Relaxed structures: amorphous Hf62Zr17La13Y8 oxynitride with 25% N

A learned potential made each cell by melting and quenching, and DFT then relaxed it at 0 K.

A cell of the glass, with its volume free (Hf24La5N16O48Y3Zr6), relaxed in r2SCAN+rVV10:
102
Lattice="11.1001 0 0 0 11.1001 0 0 0 11.1001" pbc="T T T"
O 1.941 5.05 0.009
O 10.644 6.769 0.118
Y 9.319 4.794 0.224
O 5.464 5.532 0.236
O 1.322 9.736 0.164
N 0.581 1.384 0.381
O 3.167 2.455 0.369
Hf 6.4 7.415 0.626
N 4.033 10.823 0.601
O 9.13 0.514 0.761
O 6.187 1.287 0.87
O 8.375 7.758 0.991
O 8.454 2.979 1.118
O 11.043 3.705 1.127
O 3.124 7.683 1.098
O 6.57 9.459 1.1
Zr 1.088 8.109 1.638
Hf 8.534 9.782 1.633
Y 2.069 0.384 1.756
Hf 10.171 1.919 1.835
La 6.115 3.69 1.842
O 10.451 9.062 2.065
Zr 5.483 10.901 2.218
O 9.498 5.402 2.416
N 6.261 6.654 2.568
O 1.242 6.389 2.862
O 1.837 9.448 2.95
Hf 0.248 4.558 3.017
O 0.119 0.635 3.058
N 7.603 0.092 3.23
Zr 8.223 6.709 3.189
N 3.77 0.612 3.361
O 1.647 2.981 3.38
O 8.388 8.704 3.504
O 4.665 3.818 3.6
N 9.982 2.857 3.821
N 7.354 3.362 3.823
N 5.332 9.407 3.754
Hf 3.47 2.41 4.302
Hf 5.217 7.349 4.267
O 3.282 7.756 4.432
La 10.732 9.706 4.38
Hf 3.321 9.929 4.489
Hf 8.204 1.647 4.574
Hf 7.141 9.77 4.787
Hf 0.39 1.801 4.94
N 11.099 5.253 4.93
N 7.771 5.923 5.043
Zr 1.627 6.491 5.002
Hf 6.124 4.025 5.257
Hf 9.258 4.356 5.331
O 1.553 10.947 5.337
O 4.817 5.644 5.39
O 9.84 0.528 5.481
O 5.088 2.219 5.653
O 0.764 8.067 5.657
O 6.271 8.146 5.893
N 2.203 2.514 5.957
O 8.762 8.9 6.046
O 7.063 0.222 6.126
O 4.074 10.184 6.316
N 7.918 2.826 6.42
N 10.684 3.001 6.555
O 2.196 5.53 6.845
Hf 7.909 7.075 6.829
Hf 6.205 1.846 7.34
Hf 1.303 3.717 7.311
O 8.974 5.334 7.326
Hf 4.254 5.768 7.326
O 3.749 7.639 7.291
La 2.639 0.637 7.463
O 5.736 3.955 7.481
La 8.937 10.711 7.659
La 1.573 8.624 7.802
O 6.186 6.481 7.91
Y 5.264 8.911 7.941
Hf 9.42 3.415 8.17
O 4.584 1.355 8.541
O 7.849 8.506 8.502
O 0.372 10.619 8.482
O 10.597 7.469 8.654
O 1.969 2.505 8.818
O 7.105 0.724 8.884
O 3.395 9.893 8.892
N 11.077 4.243 9.245
O 4.114 5.074 9.187
O 9.618 1.439 9.312
Zr 6.338 4.834 9.405
N 8.094 3.722 9.681
Hf 0.653 6.156 9.723
N 2.265 7.358 9.672
Hf 9.085 7.811 9.976
O 7.683 6.293 10.312
O 5.008 8.014 10.27
Hf 10.836 11.07 10.34
O 5.853 3.017 10.365
Zr 7.801 1.831 10.535
O 9.371 9.657 10.524
Hf 4.579 1.437 10.569
Hf 1.381 3.1 10.663
Hf 3.325 9.191 10.733
Hf 3.534 6.17 10.801

A cell of the glass, with its volume free (Hf23La5N16O48Y3Zr7), relaxed in r2SCAN+rVV10:
102
Lattice="10.9845 0 0 0 10.9845 0 0 0 10.9845" pbc="T T T"
Hf 4.401 1.118 0.282
Hf 10.259 4.5 0.251
O 2.509 6.14 0.303
O 5.807 6.792 0.343
O 7.874 8.179 0.296
Hf 2.755 4.075 0.389
O 3.908 8.404 0.71
Zr 5.941 8.944 0.84
O 10.284 6.519 0.9
O 0.88 8.551 0.918
Hf 7.789 6.359 1.132
Zr 0.867 1.756 1.185
N 5.957 2.363 1.222
O 0.892 3.987 1.275
Hf 2.453 9.712 1.307
N 2.973 2.25 1.505
O 8.672 4.265 1.658
O 7.523 10.181 1.708
N 4.607 10.959 2.08
O 3.572 4.73 2.216
Y 3.797 6.889 2.382
N 1.383 0.168 2.474
Hf 6.617 0.857 2.454
O 6.362 5.378 2.464
Zr 10.653 7.582 2.556
Hf 5.312 3.655 2.664
O 10.719 2.308 2.77
O 5.934 8.184 2.837
O 10.081 9.538 2.89
O 8.614 1.186 3.094
N 8.566 7.176 3.083
O 1.521 6.876 3.226
Hf 3.13 1.033 3.25
O 3.032 8.974 3.29
Hf 8.98 3.374 3.498
Hf 8.114 9.237 3.523
La 1.743 4.164 3.804
Hf 10.768 0.458 3.941
N 6.585 2.493 4.001
O 3.933 2.86 4.002
O 10.472 4.759 3.956
Hf 6.664 6.468 4.244
O 6.625 10.672 4.184
O 4.578 6.316 4.404
O 1.459 1.825 4.625
Hf 1.696 8.453 4.744
Y 4.889 9.425 4.68
N 7.986 4.888 4.878
O 10.732 7.692 4.928
N 3.812 0.392 5.12
O 9.068 10.362 5.116
Zr 7.819 1.09 5.179
O 7.067 8.311 5.168
O 9.577 2.114 5.293
Hf 9.692 5.992 5.327
N 0.889 10.263 5.39
Hf 4.951 2.145 5.658
O 2.24 4.945 5.937
N 3.025 7.957 6.142
Hf 2.146 0.797 6.229
O 6.217 6.242 6.333
N 4.925 4.025 6.43
Hf 4.049 5.956 6.478
Zr 6.983 4.287 6.713
N 6.855 1.901 6.809
O 10.778 5.411 6.915
O 8.733 7.057 7
La 10.125 9.192 6.958
N 5.359 9.688 6.995
O 3.61 1.99 7.277
Hf 6.682 8.13 7.252
O 0.97 2.234 7.65
Zr 1.399 4.385 7.766
Hf 3.609 8.888 7.818
O 8.689 4.2 7.92
La 9.53 2.055 7.963
O 2.378 10.577 7.971
N 4.995 7.349 8.28
O 7.904 9.451 8.255
N 3.172 5.15 8.41
O 10.608 10.949 8.403
Y 6.295 0.21 8.46
Hf 4.459 3.486 8.486
Hf 9.547 5.987 8.579
O 6.252 4.378 8.659
O 10.377 7.889 9.167
Hf 1.381 0.768 9.262
O 2.504 7.915 9.328
O 8.048 1.004 9.549
N 0.32 5.284 9.52
O 5.223 1.892 9.552
O 2.122 2.582 10.018
Zr 4.211 6.51 9.959
O 9.864 2.818 10.35
O 8.486 5.482 10.314
Hf 0.951 7.177 10.334
La 7.286 3.192 10.373
La 9.152 10.055 10.382
O 4.529 4.402 10.518
O 5.593 10.413 10.466
O 2.742 10.949 10.7
O 0.163 0.386 10.859

A cell of the glass, with its volume free (Hf24La5N16O48Y3Zr6), relaxed in r2SCAN+rVV10:
102
Lattice="11.2123 0 0 0 11.2123 0 0 0 11.2123" pbc="T T T"
Hf 5.184 9.426 0.115
O 4.421 0.269 0.178
O 9.97 7.589 0.214
Hf 0.453 8.942 0.204
Hf 2.354 6.314 0.399
Zr 7.857 6.454 0.467
N 1.098 10.833 0.824
O 6.069 5.541 0.909
O 2.957 2.193 1.102
O 10.925 2.161 1.132
N 6.76 10.49 1.213
Hf 5.805 1.391 1.317
O 1.174 4.957 1.484
O 3.749 9.379 1.469
Hf 2.976 0.133 1.695
O 10.1 9.712 1.679
O 1.08 7.751 1.754
Hf 8.596 0.064 1.93
Hf 1.265 2.938 2.011
O 7.657 1.789 2.126
N 3.328 6.365 2.215
N 8.283 7.002 2.29
Hf 4.865 4.983 2.445
Hf 10.216 7.641 2.455
O 5.405 3.02 2.634
N 4.671 0.541 2.963
Hf 0.344 10.632 3.038
Hf 3.213 8.222 3.055
N 1.778 1.277 3.267
O 3.033 3.972 3.296
O 2.232 9.986 3.421
Zr 1.603 5.579 3.542
O 9.998 0.548 3.584
Hf 5.865 10.193 3.694
N 10.746 6.2 3.845
O 7.814 10.698 3.813
Hf 3.855 2.211 3.937
O 0.454 3.568 3.874
O 5.576 5.675 4.097
N 10.686 8.959 4.075
N 4.813 8.553 4.195
La 7.751 6.274 4.448
La 7.388 2.154 4.451
O 8.607 4.041 4.485
O 2.062 7.402 4.565
Hf 0.899 1.819 5.154
Hf 9.382 10.21 5.159
O 5.321 2.751 5.339
Hf 10.381 4.506 5.273
O 8.051 8.649 5.34
O 5.465 11.057 5.447
Zr 0.052 7.485 5.541
O 1.08 5.382 5.734
La 3.049 10.394 5.683
N 0.424 11.102 5.721
N 2.809 1.889 5.817
Y 4.748 6.973 5.98
O 8.549 0.648 6.195
O 3.66 4.998 6.197
N 9.581 6.113 6.478
N 10.826 2.901 6.614
O 6.705 6.73 6.822
Hf 4.139 3.137 6.912
O 4.177 8.902 7.008
N 10.243 8.9 6.974
Hf 8.288 7.914 7.202
O 1.361 7.523 7.347
O 7.941 3.54 7.446
Hf 2.15 5.57 7.435
Hf 9.106 1.857 7.673
Zr 0.213 10.478 7.681
La 5.921 10.924 7.707
O 2.103 10.136 8.087
O 2.447 3.658 8.18
O 3.745 6.634 8.232
O 4.845 1.782 8.345
O 7.571 9.429 8.287
Hf 9.103 5.038 8.371
O 5.146 4.21 8.539
Hf 0.453 3.209 8.565
O 10.694 0.948 8.663
N 0.187 5.3 8.652
O 7.548 1.229 8.814
Zr 11.127 7.369 8.829
Hf 3.224 8.521 8.825
O 9.029 7.045 9.017
Zr 6.641 3.046 9.196
O 9.74 3.271 9.257
O 4.747 9.756 9.42
O 10.801 9.662 9.694
O 7.525 4.953 9.809
Y 5.231 5.953 9.909
O 1.334 2.165 10.067
N 1.516 7.716 10.137
Y 3.529 2.68 10.186
La 8.489 9.545 10.345
O 4.03 7.64 10.718
O 3.448 4.861 10.795
Hf 11.125 0.906 10.869
O 5.735 2.68 10.948
O 6.749 7.937 10.903
O 9.21 0.381 11.201

A cell of the glass, with its volume free (Hf23La5N16O48Y3Zr7), relaxed in r2SCAN+rVV10:
102
Lattice="11.0938 0 0 0 11.0938 0 0 0 11.0938" pbc="T T T"
O 9.024 5.801 0.039
N 10.835 8.644 0.057
Hf 1.828 9.258 0.081
O 2.766 0.055 0.248
O 0.104 0.615 0.155
O 9.539 3.178 0.734
O 3.819 8.86 0.768
N 6.314 4.674 0.924
N 1.673 2.983 1.145
Hf 2.079 4.935 1.128
Hf 7.719 9.529 1.247
Hf 9.594 1.129 1.404
Zr 7.294 6.422 1.414
Hf 4.631 10.511 1.663
Hf 1.723 1.106 1.776
La 6.106 2.594 1.926
Hf 10.139 4.708 2.038
N 0.288 6.34 1.972
O 1.303 9.673 2.026
Zr 10.477 8.316 2.12
N 8.534 7.917 2.202
O 9.399 10.338 2.242
N 3.997 1.346 2.308
O 7.904 1.357 2.535
O 10.947 1.63 2.708
N 6.381 9.944 2.742
O 8.475 5.279 2.909
O 2.523 5.217 3.026
O 6 6.743 3.099
N 3.847 10.042 3.607
O 11.091 4.339 3.727
O 1.747 0.525 3.911
O 6.406 3.845 4.043
Hf 4.835 8.256 4
Hf 1.913 9.497 3.983
Hf 1.053 6.19 4.126
O 0.181 8.278 4.069
Hf 7.533 0.088 4.156
Hf 3.775 0.989 4.266
N 2.919 7.589 4.251
La 4.13 4.847 4.413
Zr 7.379 5.835 4.596
Y 0.568 2.409 4.66
O 2.837 2.766 4.873
N 5.842 0.942 5.137
O 8.587 1.646 5.216
O 8.112 9.844 5.545
O 8.261 7.313 5.634
N 5.582 6.693 5.706
Hf 6.903 2.766 5.764
O 10.807 6.434 5.753
N 2.105 5.302 5.941
O 5.069 9.227 5.875
O 1.548 9.49 6.134
La 10.189 8.587 6.188
O 7.5 4.715 6.318
O 3.306 0.715 6.4
O 10.604 3.369 6.358
O 5.13 3.697 6.387
Hf 6.847 8.474 6.501
O 0.299 0.825 6.689
La 2.886 7.574 6.689
Hf 5.111 11.038 6.955
Y 3.174 3.005 7.134
Hf 0.282 5.073 7.121
Hf 9.617 1.764 7.255
Zr 5.794 5.452 7.426
O 7.57 2.022 7.6
Hf 1.833 10.977 7.594
O 6.569 10.049 8.008
O 6.759 7.338 8.126
O 1.113 6.707 8.24
O 9.122 0.007 8.337
O 1.661 4.026 8.332
O 5.305 1.333 8.417
O 4.193 6.825 8.424
O 3.719 10.152 8.397
O 4.289 4.385 8.586
O 9.768 5.604 8.724
O 2.394 1.499 8.826
O 9.529 8.327 8.806
N 9.959 2.662 9.044
O 7.065 5.027 9.153
O 1.032 10.044 9.213
Hf 7.265 0.72 9.277
Hf 2.689 5.603 9.294
Hf 8.194 6.918 9.441
La 5.092 8.586 9.838
Zr 10.172 10.155 9.855
Hf 4.086 0.87 9.983
Hf 8.758 3.88 10.018
Y 0.841 2.717 10.062
Zr 0.028 6.756 10.094
O 7.186 2.529 10.297
Zr 5.476 4.107 10.332
O 2.111 7.448 10.379
N 0.902 5.015 10.537
N 5.704 10.888 10.847
O 4.492 2.515 10.934
O 8.522 11.012 10.903
O 3.689 5.215 11.019
N 7.112 7.898 10.95

A cell of the glass, with its volume free (Hf24La5N16O48Y3Zr6), relaxed in r2SCAN+rVV10:
102
Lattice="11.1399 0 0 0 11.1399 0 0 0 11.1399" pbc="T T T"
Zr 9.592 1.709 0.05
O 2.175 6.316 0.163
O 2.861 3.034 0.313
O 3.612 9.395 0.296
N 10.365 3.642 0.356
Hf 6.691 10.992 0.479
Hf 5.35 8.221 0.931
O 10.095 0.192 1.395
O 2.193 0.691 1.468
N 7.721 1.473 1.521
O 8.328 5.037 1.7
O 11.116 6.537 1.809
O 6.221 6.62 1.808
Zr 6.993 3.379 1.999
Hf 1.964 6.906 2.035
O 8.944 8.191 2.041
N 1.054 9.228 2.067
N 5.676 9.929 2.067
Zr 3.526 10.297 2.14
Hf 3.366 2.539 2.2
N 5.02 3.822 2.262
Y 10.429 4.527 2.422
Hf 0.583 0.092 2.646
N 3.844 7.717 2.607
O 2.82 5.104 2.728
O 4.271 0.967 2.964
O 10.702 2.03 2.991
Hf 7.926 6.744 2.968
Hf 4.821 5.797 3.115
Hf 8.83 0.945 3.189
Hf 10.623 8.265 3.157
O 10.061 10.302 3.544
O 8.232 3.023 3.736
O 2.215 2.562 3.837
O 1.283 7.196 3.971
O 9.624 6.295 4.056
O 3.343 10.025 4.14
O 6.708 5.367 4.236
O 6.912 7.997 4.247
Hf 5.884 9.786 4.155
N 7.528 10.95 4.282
N 0.54 4.51 4.401
O 0.901 0.301 4.665
Hf 2.617 4.429 4.747
Hf 3.129 8.069 4.76
Zr 0.087 2.564 4.928
N 4.056 6.107 5.04
O 10.518 8.465 5.224
Y 3.114 0.931 5.307
O 9.533 1.228 5.373
Hf 0.156 6.309 5.458
Hf 8.053 4 5.571
Hf 10.325 10.423 5.63
O 5.327 0.091 5.664
N 4.866 8.63 5.806
O 3.719 3.12 5.909
Zr 6.088 6.869 5.963
Hf 7.317 0.619 6.113
O 9.863 3.659 6.216
N 1.86 7.889 6.378
O 1.318 2.193 6.499
O 7.158 2.569 6.631
O 1.868 5.061 6.573
O 7.831 5.705 6.621
O 8.746 10.668 7.071
O 10.491 6.819 7.188
O 0.242 10.453 7.298
Hf 4.72 9.986 7.355
O 3.259 0.116 7.468
Hf 3.017 6.525 7.485
N 7.093 8.135 7.647
Hf 2.747 3.299 7.7
O 5.069 6.189 7.653
Hf 0.51 8.439 7.869
La 10.571 1.67 8.042
O 6.371 11.063 7.969
Hf 8.728 6.713 8.198
O 3.974 8.449 8.579
Hf 7.851 9.785 8.813
O 4.162 2.545 8.924
O 3.025 4.903 8.891
N 1.541 6.973 8.863
O 1.235 2.87 9.008
O 9.584 8.59 8.983
La 6.485 2.064 9.14
Hf 5.937 7.354 9.168
O 8.771 2.818 9.476
O 9.993 5.614 9.474
N 7.351 5.993 9.606
O 1.269 9.437 9.76
Y 0.874 4.947 10.032
La 2.569 0.989 10.138
N 8.28 0.131 10.2
O 11.108 0.777 10.155
Hf 2.695 8.03 10.155
N 6.529 9.03 10.482
Zr 8.618 4.636 10.607
La 4.468 4.519 10.733
O 4.535 6.92 10.665
O 5.224 0.819 10.819
La 10.471 9.576 11.012
O 6.71 3.634 11.079

A cell of the glass, with its volume free (Hf23La5N16O48Y3Zr7), relaxed in r2SCAN+rVV10:
102
Lattice="11.3337 0 0 0 11.3337 0 0 0 11.3337" pbc="T T T"
O 0.813 1.871 0.021
N 6.99 2.135 0.002
O 2.436 8.867 0.032
Hf 5.668 0.558 0.071
Zr 6.583 6.199 0.263
Zr 3.632 3.598 0.439
O 9.94 11.186 0.38
O 7.081 10.549 0.485
O 10.716 5.728 0.582
O 3.861 11.046 0.724
N 7.818 4.684 0.996
Hf 3.541 7.462 1.072
Y 0.22 9.518 1.132
O 5.248 4.359 1.387
O 0.413 3.86 1.559
O 2.795 5.65 1.64
O 5.516 7.308 1.646
Hf 9.589 4.098 1.741
Hf 6.796 2.95 1.917
Y 8.513 0.037 2.015
Zr 1.238 2.028 2.101
N 3.104 2.66 2.129
O 6.209 0.921 2.262
O 0.945 7.696 2.318
O 9.794 9.376 2.375
N 1.229 11.263 2.377
Hf 0.803 5.706 2.475
N 8.786 2.421 2.668
Zr 3.188 10.736 2.688
N 3.574 8.673 2.796
O 10.219 5.278 3.328
Zr 4.191 4.307 3.369
O 7.326 10.005 3.367
O 5.851 3.226 3.778
Hf 2.105 8.043 4.027
La 5.74 7.951 3.951
O 4.153 0.622 4.075
O 8.027 7.21 4.058
Hf 6.194 0.128 4.196
N 0.551 2.172 4.183
Hf 9.007 8.991 4.221
O 9.797 11.309 4.171
N 1.639 5.698 4.333
Hf 0.442 0.079 4.464
N 4.954 5.787 4.547
N 1.948 9.931 4.572
Hf 9.234 1.983 4.701
N 3.245 3.63 5.143
Hf 9.274 5.947 5.061
O 7.435 1.272 5.234
O 8.703 3.824 5.311
O 10.306 7.701 5.286
O 5.524 9.96 5.299
Hf 1.211 3.816 5.425
Hf 3.562 1.567 5.797
O 3.166 7.827 5.795
Hf 3.417 5.806 5.889
La 6.389 3.925 6.033
O 8.326 9.66 5.96
O 10.727 5.039 6.375
O 10.38 2.022 6.493
N 0.56 10.909 6.493
O 7.958 5.766 6.692
Hf 2.297 9.669 6.685
O 4.997 2.22 6.919
O 1.965 2.304 6.918
O 3.557 11.199 6.87
O 1.807 5.089 7.126
O 0.962 8.283 7.441
La 10.013 9.57 7.471
Zr 9.683 3.589 7.612
N 4.477 5.459 7.593
Hf 0.326 6.459 7.59
La 6.167 10.252 7.554
Hf 0.609 1.054 7.866
O 6.307 7.858 8.13
O 7.926 2.941 8.268
O 9.788 7.248 8.274
La 3.491 3.476 8.479
O 3.57 8.851 8.534
Hf 7.754 6.475 8.581
O 8.064 10.078 8.708
Hf 4.62 7.083 8.762
O 10.442 0.178 8.927
N 11.172 2.869 8.95
O 1.904 0.02 9.137
O 9.295 4.975 9.334
O 0.48 5.964 9.489
N 6.506 5.232 9.697
O 5.113 10.893 9.703
Hf 3.23 10.257 10.068
Hf 7.77 3.651 10.204
O 2.304 4.243 10.378
Hf 10.091 6.844 10.385
Hf 10.471 1.352 10.527
O 4.311 2.262 10.526
Zr 0.317 4.135 10.543
N 8.072 7.322 10.611
O 4.485 6.808 10.713
O 10.626 8.699 10.665
Y 8.515 9.574 10.653
O 9.707 3.112 11.202
